Relaxed structures: P21/c Ca3WO6(001) on I-42d CuGaS2(101)

2 cells of Ca3WO6(001) on 2 of CuGaS2(101), with [100] along [010]; the film is strained by +0.9% and −3.9% in the plane and +1.3% along its normal. The learned potential PET-MAD placed the film on the substrate, for up to three pairs of terminations. DFT then relaxed up to 6 Å on each side of the interface, with the rest of the substrate held and the rest of the film rigid, and the same atoms of each slab alone.

The interface (30 Ca, 20 Cu, 20 Ga, 60 O, 40 S and 10 W atoms), relaxed in r2SCAN+rVV10:
180
Lattice="5.3055 0 0 0 11.7306 0 0 0 57.6" pbc="T T F"
S 3.659 1.563 7.019
S 1.006 7.428 7.019
Cu 5.232 0.267 7.573
Cu 2.58 6.132 7.573
Cu 5.001 2.854 8.225
Cu 2.348 8.719 8.225
S 4.074 4.95 8.525
S 1.421 10.816 8.525
Ga 2.738 0.956 8.976
Ga 0.085 6.821 8.976
S 1.361 2.685 9.682
S 4.013 8.55 9.682
Ga 2.645 4.486 10.271
Ga 5.298 10.351 10.271
S 3.971 0.38 10.855
S 1.318 6.245 10.855
Cu 0.001 2.138 11.433
Cu 2.654 8.004 11.433
S 3.982 3.899 12.032
S 1.329 9.764 12.032
Cu 0 5.665 12.624
Cu 2.653 11.53 12.624
S 1.326 1.565 13.213
S 3.979 7.43 13.213
Ga 2.653 3.332 13.806
Ga 0 9.197 13.806
S 1.324 5.098 14.398
S 3.977 10.964 14.398
Ga 0 0.999 14.99
Ga 2.653 6.865 14.99
S 3.979 2.767 15.583
S 1.326 8.632 15.583
Cu 0 4.532 16.172
Cu 2.653 10.397 16.172
S 1.329 0.433 16.764
S 3.982 6.298 16.764
Cu 2.653 2.199 17.355
Cu 0 8.065 17.355
S 1.326 3.964 17.945
S 3.979 9.83 17.945
Ga 2.653 5.732 18.538
Ga 0 11.597 18.538
S 3.977 1.633 19.13
S 1.324 7.498 19.13
Ga 0 3.399 19.721
Ga 2.653 9.264 19.721
S 3.979 5.166 20.315
S 1.326 11.032 20.315
Cu 2.653 1.066 20.904
Cu 0 6.931 20.904
S 1.329 2.832 21.496
S 3.982 8.698 21.496
Cu 2.653 4.599 22.087
Cu 0 10.464 22.087
S 3.979 0.499 22.677
S 1.326 6.364 22.677
Ga 0 2.266 23.27
Ga 2.653 8.131 23.27
S 3.977 4.032 23.862
S 1.324 9.898 23.862
Ga 2.627 11.684 24.425
Ga 0.024 5.79 24.475
S 1.309 1.716 25.046
S 3.966 7.522 25.076
Cu 2.625 3.478 25.632
Cu 5.266 9.313 25.587
S 4.014 11.131 26.131
S 1.321 5.244 26.304
Cu 5.255 1.188 26.815
Cu 2.792 6.922 26.991
S 1.432 8.751 27.241
S 3.879 2.905 27.451
Ga 2.719 10.513 27.881
Ga 5.209 4.712 28.025
S 1.288 0.443 28.512
S 4.123 6.553 28.868
Ga 0.314 8.453 29.143
Ga 2.514 2.197 29.175
S 4.131 10.17 29.586
S 0.954 3.736 29.767
O 1.287 8.234 30.655
O 3.026 1.868 30.94
Ca 5.159 1.172 31.006
Ca 5.087 7.029 31.654
Ca 2.861 4.074 31.791
Ca 2.454 9.836 31.75
O 0.574 11.021 32.033
O 1.06 5.314 32.243
O 4.254 8.745 32.938
O 4.637 2.965 32.953
O 3.923 5.563 33.128
O 3.536 11.211 33.358
Ca 2.726 1.494 33.574
W 0.159 4.531 33.701
W 5.198 10.389 33.655
Ca 2.614 7.292 33.768
O 1.385 9.188 33.93
O 1.724 3.455 34.001
O 0.836 0.179 34.401
O 0.941 6.04 34.641
O 4.758 4.102 35.453
O 4.679 10.004 35.493
Ca 2.501 10.69 35.584
Ca 0.145 1.885 35.771
Ca 2.609 4.789 35.751
Ca 0.125 7.809 35.816
O 3.26 1.221 35.886
O 3.303 7.055 35.917
O 1.809 3.134 37.139
O 1.809 8.999 37.139
O 1.123 0.514 37.325
O 1.123 6.379 37.325
W 2.69 1.521 37.723
Ca 0.036 4.454 37.723
W 2.69 7.386 37.723
Ca 0.036 10.32 37.723
O 4.255 2.53 38.123
O 4.255 8.395 38.123
O 3.567 5.773 38.306
O 3.567 11.638 38.306
O 2.095 1.843 39.533
O 2.095 7.708 39.533
Ca 5.241 1.144 39.693
Ca 5.241 7.01 39.693
Ca 2.813 4.075 39.789
Ca 2.813 9.94 39.789
O 0.655 4.778 39.95
O 0.655 10.643 39.95
O 4.49 2.842 41.173
O 4.49 8.707 41.173
O 3.8 5.463 41.358
O 3.8 11.328 41.358
Ca 2.714 1.522 41.76
W 0.061 4.455 41.759
Ca 2.714 7.388 41.76
W 0.061 10.32 41.759
O 1.629 3.449 42.156
O 1.629 9.314 42.156
O 0.939 0.202 42.347
O 0.939 6.067 42.347
O 4.772 4.131 43.569
O 4.772 9.996 43.569
Ca 2.613 4.831 43.728
Ca 2.613 10.697 43.728
Ca 0.186 1.901 43.828
Ca 0.186 7.766 43.828
O 3.332 1.2 43.986
O 3.332 7.065 43.986
O 1.856 3.134 45.212
O 1.856 8.999 45.212
O 1.17 0.514 45.398
O 1.17 6.379 45.398
Ca 0.08 4.465 45.734
Ca 0.08 10.33 45.734
W 2.721 1.503 45.811
W 2.721 7.369 45.811
O 4.275 2.568 46.242
O 4.275 8.433 46.242
O 3.633 5.771 46.338
O 3.633 11.637 46.338
O 2.152 1.765 47.634
O 2.152 7.63 47.634
Ca 5.209 1.213 47.814
Ca 5.209 7.078 47.814
Ca 2.956 3.989 47.872
O 0.851 4.847 47.892
Ca 2.956 9.854 47.872
O 0.851 10.712 47.892
O 3.971 5.531 49.248
O 3.971 11.397 49.248
O 4.44 2.927 49.375
O 4.44 8.792 49.375
W 0.277 4.462 49.58
W 0.277 10.328 49.58
Ca 2.675 1.353 50
O 1.649 3.357 50.029
Ca 2.675 7.218 50
O 1.649 9.222 50.029
O 0.88 5.851 50.579
O 0.88 11.716 50.579

The strained slab of P21/c Ca3WO6(001) alone (30 Ca, 60 O and 10 W atoms), relaxed in r2SCAN+rVV10:
100
Lattice="5.3055 0 0 0 11.7306 0 0 0 33.6" pbc="T T F"
O 2.167 1.831 7.281
O 2.167 7.697 7.281
Ca 0.156 1.182 7.589
Ca 2.604 3.937 7.63
O 0.508 4.789 7.625
Ca 0.156 7.047 7.589
Ca 2.604 9.802 7.63
O 0.508 10.655 7.625
O 4.477 2.809 8.896
O 4.477 8.675 8.896
O 3.662 5.376 9.102
O 3.662 11.241 9.102
Ca 2.715 1.502 9.439
W 5.284 4.465 9.434
Ca 2.715 7.368 9.439
W 5.284 10.33 9.434
O 1.586 3.48 9.814
O 1.586 9.345 9.814
O 0.833 0.271 9.945
O 0.833 6.136 9.945
O 4.746 4.16 11.267
O 4.746 10.025 11.267
Ca 2.571 4.845 11.4
Ca 2.571 10.71 11.4
Ca 0.149 1.925 11.51
Ca 0.149 7.791 11.51
O 3.302 1.202 11.669
O 3.302 7.067 11.669
O 1.819 3.143 12.884
O 1.819 9.008 12.884
O 1.132 0.523 13.071
O 1.132 6.388 13.071
W 2.699 1.53 13.468
Ca 0.046 4.463 13.469
W 2.699 7.395 13.468
Ca 0.046 10.329 13.469
O 4.264 2.539 13.868
O 4.264 8.404 13.868
O 3.577 5.782 14.051
O 3.577 11.647 14.051
O 2.105 1.852 15.278
O 2.105 7.717 15.278
Ca 5.25 1.153 15.438
Ca 5.25 7.019 15.438
Ca 2.823 4.084 15.535
Ca 2.823 9.949 15.535
O 0.664 4.787 15.695
O 0.664 10.652 15.695
O 4.499 2.851 16.919
O 4.499 8.716 16.919
O 3.81 5.472 17.104
O 3.81 11.337 17.104
Ca 2.724 1.532 17.505
W 0.07 4.464 17.505
Ca 2.724 7.397 17.505
W 0.07 10.329 17.505
O 1.639 3.458 17.901
O 1.639 9.323 17.901
O 0.949 0.211 18.093
O 0.949 6.076 18.093
O 4.782 4.14 19.314
O 4.782 10.006 19.314
Ca 2.623 4.84 19.474
Ca 2.623 10.706 19.474
Ca 0.196 1.91 19.574
Ca 0.196 7.775 19.574
O 3.342 1.209 19.732
O 3.342 7.074 19.732
O 1.866 3.143 20.957
O 1.866 9.008 20.957
O 1.179 0.523 21.144
O 1.179 6.388 21.144
Ca 0.089 4.474 21.479
Ca 0.089 10.339 21.479
W 2.73 1.512 21.557
W 2.73 7.378 21.557
O 4.285 2.577 21.988
O 4.285 8.442 21.988
O 3.643 5.781 22.084
O 3.643 11.646 22.084
O 2.162 1.774 23.379
O 2.162 7.639 23.379
Ca 5.219 1.222 23.559
Ca 2.965 3.998 23.618
O 0.861 4.856 23.638
Ca 5.219 7.087 23.559
Ca 2.965 9.863 23.618
O 0.861 10.721 23.638
O 3.981 5.54 24.994
O 3.981 11.406 24.994
O 4.449 2.936 25.121
O 4.449 8.802 25.121
W 0.287 4.471 25.325
W 0.287 10.337 25.325
Ca 2.684 1.362 25.745
Ca 2.684 7.227 25.745
O 1.658 3.366 25.775
O 1.658 9.232 25.775
O 0.889 5.86 26.324
O 0.889 11.725 26.324

The interface (30 Ca, 20 Cu, 20 Ga, 60 O, 40 S and 10 W atoms), relaxed in r2SCAN+rVV10:
180
Lattice="5.3055 0 0 0 11.7306 0 0 0 57.6" pbc="T T F"
S 3.98 5.031 6.94
S 1.327 10.896 6.94
S 1.266 2.735 7.927
S 3.919 8.601 7.927
Ga 2.272 0.771 8.066
Ga 4.925 6.636 8.066
Ga 2.645 4.394 8.62
Ga 5.298 10.259 8.62
S 4.054 0.371 9.348
S 1.401 6.236 9.348
Cu 0.099 2.175 9.809
Cu 2.752 8.04 9.809
S 3.967 3.873 10.45
S 1.314 9.738 10.45
Cu 5.272 5.646 11.031
Cu 2.62 11.511 11.031
S 1.327 1.569 11.643
S 3.98 7.435 11.643
Ga 2.653 3.332 12.232
Ga 0 9.197 12.232
S 1.324 5.098 12.824
S 3.977 10.964 12.824
Ga 0 0.999 13.415
Ga 2.653 6.865 13.415
S 3.979 2.767 14.009
S 1.326 8.632 14.009
Cu 0 4.532 14.598
Cu 2.653 10.397 14.598
S 1.329 0.433 15.19
S 3.982 6.298 15.19
Cu 2.653 2.199 15.781
Cu 0 8.065 15.781
S 1.326 3.964 16.37
S 3.979 9.83 16.37
Ga 2.653 5.732 16.964
Ga 0 11.597 16.964
S 3.977 1.633 17.555
S 1.324 7.498 17.555
Ga 0 3.399 18.147
Ga 2.653 9.264 18.147
S 3.979 5.166 18.741
S 1.326 11.032 18.741
Cu 2.653 1.066 19.33
Cu 0 6.931 19.33
S 1.329 2.832 19.921
S 3.982 8.698 19.921
Cu 2.653 4.599 20.513
Cu 0 10.464 20.513
S 3.979 0.499 21.102
S 1.326 6.364 21.102
Ga 0 2.266 21.696
Ga 2.653 8.131 21.696
S 3.977 4.032 22.287
S 1.324 9.898 22.287
Ga 0 5.798 22.879
Ga 2.653 11.664 22.879
S 1.326 1.701 23.473
S 3.979 7.566 23.473
Cu 2.653 3.466 24.062
Cu 0 9.331 24.062
S 4.004 11.108 24.627
S 1.343 5.235 24.665
Cu 5.271 1.17 25.24
Cu 2.72 6.968 25.299
S 1.385 8.761 25.761
S 3.932 2.922 25.86
Ga 5.304 4.648 26.423
Ga 2.705 10.5 26.403
S 1.355 0.554 26.939
S 4.109 6.476 27.051
Ga 0.215 8.251 27.644
Ga 2.622 2.307 27.663
S 4.066 9.948 28.158
Cu 4.987 0.241 28.316
S 1.224 4.083 28.305
Cu 2.424 5.966 28.373
S 1.485 7.697 29.43
S 3.757 1.684 29.451
Cu 4.862 3.684 29.728
Cu 3.18 8.94 30.09
O 4.141 9.596 31.541
O 4.412 3.94 31.567
Ca 3.68 6.018 31.84
Ca 3.703 0.072 31.853
Ca 1.16 3.065 31.929
Ca 0.908 8.959 31.936
O 0.489 0.885 31.988
O 0.425 6.766 32.107
O 1.981 4.806 33.174
O 1.931 10.655 33.184
O 2.668 1.553 33.316
O 2.696 7.369 33.412
Ca 3.761 3.498 33.745
W 1.083 0.548 33.75
W 1.093 6.412 33.807
Ca 3.662 9.332 33.803
O 4.801 11.285 34.141
O 0.249 2.211 34.322
O 4.868 5.382 34.275
O 0.245 8.095 34.362
O 1.677 0.251 35.574
O 1.696 6.117 35.631
Ca 3.842 0.954 35.736
Ca 3.845 6.808 35.763
Ca 0.962 3.888 35.867
Ca 0.95 9.75 35.871
O 3.125 3.168 35.999
O 3.106 9.038 36.014
O 4.595 5.107 37.229
O 4.595 10.973 37.229
O 5.281 2.488 37.415
O 5.281 8.353 37.415
Ca 1.062 0.563 37.813
W 3.714 3.494 37.813
Ca 1.062 6.428 37.813
W 3.714 9.36 37.813
O 2.149 4.503 38.213
O 2.149 10.368 38.213
O 2.837 1.881 38.396
O 2.837 7.746 38.396
O 4.309 3.817 39.623
O 4.309 9.682 39.623
Ca 1.163 3.118 39.783
Ca 1.163 8.983 39.783
Ca 3.59 0.183 39.88
Ca 3.59 6.048 39.88
O 0.443 0.886 40.04
O 0.443 6.752 40.04
O 1.914 4.815 41.263
O 1.914 10.681 41.263
O 2.603 1.571 41.449
O 2.603 7.436 41.449
W 1.038 0.563 41.85
Ca 3.689 3.496 41.85
W 1.038 6.429 41.85
Ca 3.689 9.361 41.85
O 4.775 5.422 42.246
O 4.775 11.287 42.246
O 0.159 2.176 42.438
O 0.159 8.041 42.438
O 1.632 0.239 43.659
O 1.632 6.105 43.659
Ca 3.791 0.94 43.819
Ca 3.791 6.805 43.819
Ca 0.912 3.874 43.918
Ca 0.912 9.74 43.918
O 3.072 3.173 44.076
O 3.072 9.039 44.076
O 4.548 5.107 45.302
O 4.548 10.973 45.302
O 5.234 2.488 45.488
O 5.234 8.353 45.488
Ca 1.019 0.573 45.824
Ca 1.019 6.438 45.824
W 3.683 3.477 45.902
W 3.683 9.342 45.902
O 2.129 4.542 46.333
O 2.129 10.407 46.333
O 2.771 1.88 46.428
O 2.771 7.745 46.428
O 4.252 3.738 47.724
O 4.252 9.604 47.724
Ca 1.194 3.186 47.904
Ca 1.194 9.052 47.904
Ca 3.448 0.097 47.962
O 0.247 0.955 47.982
Ca 3.448 5.963 47.962
O 0.247 6.82 47.982
O 2.433 1.639 49.339
O 2.433 7.505 49.339
O 1.964 4.901 49.466
O 1.964 10.766 49.466
W 0.821 0.571 49.67
W 0.821 6.436 49.67
Ca 3.729 3.326 50.09
O 4.755 5.331 50.12
Ca 3.729 9.191 50.09
O 4.755 11.196 50.12
O 0.219 1.959 50.669
O 0.219 7.824 50.669

The interface (30 Ca, 20 Cu, 20 Ga, 60 O, 40 S and 10 W atoms), relaxed in r2SCAN+rVV10:
180
Lattice="5.3055 0 0 0 11.7306 0 0 0 57.6" pbc="T T F"
S 3.659 1.563 7.095
S 1.006 7.428 7.095
Cu 5.232 0.267 7.649
Cu 2.58 6.132 7.649
Cu 5.001 2.854 8.302
Cu 2.348 8.719 8.302
S 4.074 4.95 8.601
S 1.421 10.816 8.601
Ga 2.738 0.956 9.053
Ga 0.085 6.821 9.053
S 1.361 2.685 9.758
S 4.013 8.55 9.758
Ga 2.645 4.486 10.347
Ga 5.298 10.351 10.347
S 3.971 0.38 10.932
S 1.318 6.245 10.932
Cu 0.001 2.138 11.509
Cu 2.654 8.004 11.509
S 3.982 3.899 12.109
S 1.329 9.764 12.109
Cu 0 5.665 12.7
Cu 2.653 11.53 12.7
S 1.326 1.565 13.289
S 3.979 7.43 13.289
Ga 2.653 3.332 13.883
Ga 0 9.197 13.883
S 1.324 5.098 14.475
S 3.977 10.964 14.475
Ga 0 0.999 15.066
Ga 2.653 6.865 15.066
S 3.979 2.767 15.66
S 1.326 8.632 15.66
Cu 0 4.532 16.249
Cu 2.653 10.397 16.249
S 1.329 0.433 16.84
S 3.982 6.298 16.84
Cu 2.653 2.199 17.432
Cu 0 8.065 17.432
S 1.326 3.964 18.021
S 3.979 9.83 18.021
Ga 2.653 5.732 18.615
Ga 0 11.597 18.615
S 3.977 1.633 19.206
S 1.324 7.498 19.206
Ga 0 3.399 19.798
Ga 2.653 9.264 19.798
S 3.979 5.166 20.392
S 1.326 11.032 20.392
Cu 2.653 1.066 20.981
Cu 0 6.931 20.981
S 1.329 2.832 21.572
S 3.982 8.698 21.572
Cu 2.653 4.599 22.164
Cu 0 10.464 22.164
S 3.979 0.499 22.753
S 1.326 6.364 22.753
Ga 0 2.266 23.347
Ga 2.653 8.131 23.347
S 3.977 4.032 23.938
S 1.324 9.898 23.938
Ga 0.025 5.784 24.547
Ga 2.623 11.687 24.493
S 1.323 1.727 25.124
S 3.967 7.517 25.146
Cu 5.254 9.32 25.66
Cu 2.697 3.452 25.768
S 3.981 11.125 26.2
S 1.326 5.207 26.367
Cu 5.272 1.151 26.862
Cu 2.744 6.915 27.017
S 1.405 8.741 27.319
S 3.934 2.854 27.62
Ga 2.622 10.575 27.941
Ga 5.252 4.666 28.114
S 1.205 0.473 28.642
S 4.087 6.502 28.891
Ga 0.099 8.403 29.108
Ga 2.455 2.196 29.291
S 4.064 10.122 29.57
S 1.33 4.119 29.857
O 1.276 8.391 30.57
O 2.693 1.637 31.118
Ca 4.709 5.569 31.601
Ca 4.182 11.668 31.894
O 3.343 3.896 32.187
O 3.177 9.45 32.195
W 1.507 8.796 32.344
W 1.861 2.838 32.402
O 0.386 1.624 32.584
O 0.274 7.349 32.727
O 0.548 10.255 32.77
O 0.801 4.288 32.885
O 2.416 2.281 34.056
O 2.126 8.236 34.106
Ca 4.485 3.221 34.183
Ca 4.26 8.918 34.206
Ca 1.398 0.171 34.341
Ca 1.44 6.062 34.367
O 3.612 11.249 34.413
O 3.64 5.402 34.465
O 5.112 1.407 35.664
O 5.059 7.303 35.747
O 0.449 10.496 35.837
O 0.456 4.617 35.851
W 4.183 5.668 36.244
W 4.19 11.517 36.231
Ca 1.569 2.724 36.304
Ca 1.531 8.581 36.296
O 2.628 0.788 36.645
O 2.605 6.648 36.665
O 3.325 4.037 36.838
O 3.325 9.902 36.838
O 4.798 0.108 38.059
O 4.798 5.973 38.059
Ca 1.652 5.273 38.219
Ca 1.652 11.138 38.219
Ca 4.079 2.338 38.319
Ca 4.079 8.204 38.319
O 0.932 3.04 38.477
O 0.932 8.905 38.477
O 2.408 1.105 39.702
O 2.408 6.971 39.702
O 3.095 3.725 39.889
O 3.095 9.59 39.889
W 1.528 2.718 40.287
Ca 4.181 5.65 40.287
W 1.528 8.584 40.287
Ca 4.181 11.515 40.287
O 5.269 1.71 40.687
O 5.269 7.575 40.687
O 0.65 4.332 40.87
O 0.65 10.197 40.87
O 2.122 2.396 42.097
O 2.122 8.262 42.097
Ca 4.282 3.095 42.257
Ca 4.282 8.96 42.257
Ca 1.404 0.164 42.353
Ca 1.404 6.03 42.353
O 3.563 5.326 42.514
O 3.563 11.192 42.514
O 5.033 1.397 43.737
O 5.033 7.263 43.737
O 0.417 4.642 43.922
O 0.417 10.507 43.922
Ca 1.503 2.717 44.324
W 4.157 5.649 44.323
Ca 1.503 8.582 44.324
W 4.157 11.515 44.323
O 2.588 0.79 44.72
O 2.588 6.656 44.72
O 3.278 4.037 44.911
O 3.278 9.902 44.911
O 4.758 0.114 46.119
O 4.758 5.979 46.119
Ca 1.608 5.254 46.294
Ca 1.608 11.119 46.294
Ca 4.025 2.336 46.394
Ca 4.025 8.202 46.394
O 0.903 3.016 46.522
O 0.903 8.881 46.522
O 2.284 1.038 47.859
O 2.284 6.903 47.859
O 3.041 3.7 47.981
O 3.041 9.565 47.981
Ca 4.173 5.676 48.349
Ca 4.173 11.541 48.349
W 1.431 2.715 48.359
W 1.431 8.581 48.359
O 5.117 1.802 48.683
O 5.117 7.667 48.683
O 0.628 4.374 48.887
O 0.628 10.239 48.887
Ca 1.614 0.131 50.195
O 1.947 2.399 50.173
Ca 4.055 3.237 50.165
Ca 1.614 5.996 50.195
O 1.947 8.264 50.173
Ca 4.055 9.102 50.165
O 3.631 5.354 50.515
O 3.631 11.22 50.515

The strained slab of P21/c Ca3WO6(001) alone (30 Ca, 60 O and 10 W atoms), relaxed in r2SCAN+rVV10:
100
Lattice="5.3055 0 0 0 11.7306 0 0 0 33.6" pbc="T T F"
O 2.329 1.319 7.299
O 2.329 7.186 7.296
O 3.084 3.828 7.832
O 3.086 9.693 7.835
Ca 4.133 5.822 7.852
Ca 4.133 11.688 7.852
W 1.719 2.717 8.28
W 1.719 8.582 8.28
O 0.572 4.253 8.488
O 0.573 10.118 8.487
O 0.105 1.654 8.611
O 0.106 7.519 8.611
Ca 1.35 0.104 10.041
O 2.286 2.343 9.969
Ca 4.394 3.189 9.987
Ca 1.349 5.969 10.042
O 2.287 8.207 9.969
Ca 4.394 9.055 9.985
O 3.592 5.418 10.221
O 3.593 11.284 10.221
O 5.078 1.411 11.517
O 5.078 7.276 11.517
O 0.419 4.612 11.613
O 0.419 10.478 11.612
W 4.169 5.677 12.044
W 4.169 11.542 12.044
Ca 1.531 2.712 12.123
Ca 1.531 8.577 12.123
O 2.611 0.788 12.482
O 2.611 6.653 12.482
O 3.314 4.041 12.644
O 3.314 9.907 12.644
O 4.787 0.112 13.865
O 4.787 5.977 13.865
Ca 1.64 5.277 14.025
Ca 1.64 11.143 14.025
Ca 4.067 2.342 14.124
Ca 4.067 8.208 14.124
O 0.921 3.044 14.283
O 0.921 8.909 14.283
O 2.397 1.109 15.508
O 2.397 6.975 15.508
O 3.083 3.729 15.695
O 3.083 9.595 15.695
W 1.516 2.722 16.092
Ca 4.17 5.654 16.092
W 1.516 8.588 16.092
Ca 4.17 11.52 16.092
O 5.257 1.714 16.492
O 5.257 7.579 16.492
O 0.639 4.336 16.675
O 0.639 10.201 16.675
O 2.111 2.4 17.902
O 2.111 8.266 17.902
Ca 4.271 3.099 18.062
Ca 4.271 8.964 18.062
Ca 1.393 0.169 18.159
Ca 1.393 6.034 18.159
O 3.551 5.33 18.319
O 3.551 11.196 18.319
O 5.022 1.402 19.543
O 5.022 7.267 19.543
O 0.405 4.646 19.728
O 0.405 10.511 19.728
Ca 1.492 2.721 20.129
W 4.145 5.654 20.129
Ca 1.492 8.586 20.129
W 4.145 11.519 20.129
O 2.577 0.795 20.526
O 2.577 6.66 20.526
O 3.267 4.041 20.717
O 3.267 9.907 20.717
O 4.746 0.118 21.925
O 4.746 5.984 21.925
Ca 1.597 5.258 22.099
Ca 1.597 11.123 22.099
Ca 4.014 2.34 22.2
Ca 4.014 8.206 22.2
O 0.891 3.02 22.327
O 0.891 8.885 22.327
O 2.273 1.042 23.665
O 2.273 6.907 23.665
O 3.029 3.704 23.787
O 3.029 9.569 23.787
W 1.419 2.72 24.165
Ca 4.162 5.68 24.155
W 1.419 8.585 24.165
Ca 4.162 11.545 24.155
O 5.105 1.806 24.489
O 5.105 7.672 24.489
O 0.617 4.378 24.692
O 0.617 10.243 24.692
Ca 1.603 0.135 26
O 1.935 2.403 25.979
Ca 4.044 3.241 25.971
Ca 1.603 6 26
O 1.935 8.268 25.979
Ca 4.044 9.106 25.971
O 3.62 5.359 26.321
O 3.62 11.224 26.321
